Relaxed point defects in HfO2 (Pca21)

Each is one defect in a periodic cell, named by the atoms that it adds and removes. Nearby atoms may have rearranged, and its site needn't be the most stable one. Unless it was free, the lattice is the bulk crystal's, which may come from another functional.

One interstitial Pd atom (Hf24O48Pd), relaxed in r2SCAN with the lattice free:
73
Lattice="-10.5867 -5.0448 0.0949 -5.2691 -10.0439 -5.0012 -5.3226 -10.1226 5.2134" pbc="T T T"
Pd -12.587 -13.173 -4.18
O -9.118 -10.241 -3.736
O -6.488 -9.864 -3.715
O -14.457 -15.36 -3.55
O -9.875 -12.91 -3.183
O -7.22 -12.217 -3.191
O -4.621 -7.893 -3.151
Hf -8.085 -13.902 -2.533
Hf -10.729 -11.249 -2.371
Hf -8.095 -8.911 -2.432
Hf -10.8 -16.372 -2.336
Hf -16.058 -16.324 -2.348
O -12.573 -12.173 -2.258
Hf -13.612 -13.938 -2.054
O -9.399 -15.244 -1.27
O -4.032 -5.279 -1.336
O -17.247 -19.884 -1.173
O -9.335 -10.284 -1.176
O -6.758 -9.935 -1.153
O -11.925 -9.804 -1.188
O -12.061 -14.96 -1.111
O -14.763 -15.342 -0.98
O -6.045 -7.266 -0.706
O -3.298 -2.888 -0.729
O -19.332 -22.903 -0.595
O -8.614 -13.006 -0.612
O -8.655 -7.901 -0.631
O -11.261 -7.186 -0.585
O -13.966 -18.009 -0.518
O -16.583 -17.328 -0.503
O -11.333 -17.313 -0.486
O -14.04 -13.021 -0.274
O -11.101 -12.148 -0.317
Hf -18.416 -21.098 -0.019
Hf -12.986 -11.279 0.041
Hf -5.003 -3.91 -0.036
Hf -7.76 -11.323 0.116
Hf -10.397 -8.913 0.104
Hf -7.766 -6.211 0.11
Hf -15.69 -19.019 0.211
Hf -10.419 -19.009 0.238
Hf -13.098 -16.337 0.23
Hf -10.415 -13.951 0.158
Hf -5.255 -8.923 0.181
O -3.737 -5.197 1.183
O -6.306 -5.103 1.228
O -9.15 -15.346 1.306
O -11.785 -9.911 1.339
O -17.121 -20.13 1.43
O -11.823 -14.953 1.42
O -9.15 -10.32 1.37
O -6.542 -9.98 1.426
O -14.482 -15.371 1.523
O -7.215 -12.344 1.944
O -7.267 -7.321 1.9
O -12.581 -17.333 2.007
O -9.852 -13.033 1.988
O -12.56 -12.265 1.966
O -9.906 -7.971 1.961
O -4.665 -7.977 1.963
O -15.2 -18.048 2.051
Hf -8.094 -14.025 2.649
Hf -10.764 -11.317 2.597
Hf -10.841 -16.33 2.717
Hf -13.431 -13.953 2.687
Hf -8.151 -8.979 2.667
Hf -16.049 -16.358 2.8
O -9.377 -10.339 3.923
O -12.047 -14.986 3.953
O -6.735 -9.922 3.951
O -14.665 -15.322 4.077
O -11.292 -12.276 4.399
Hf -7.789 -11.288 5.201
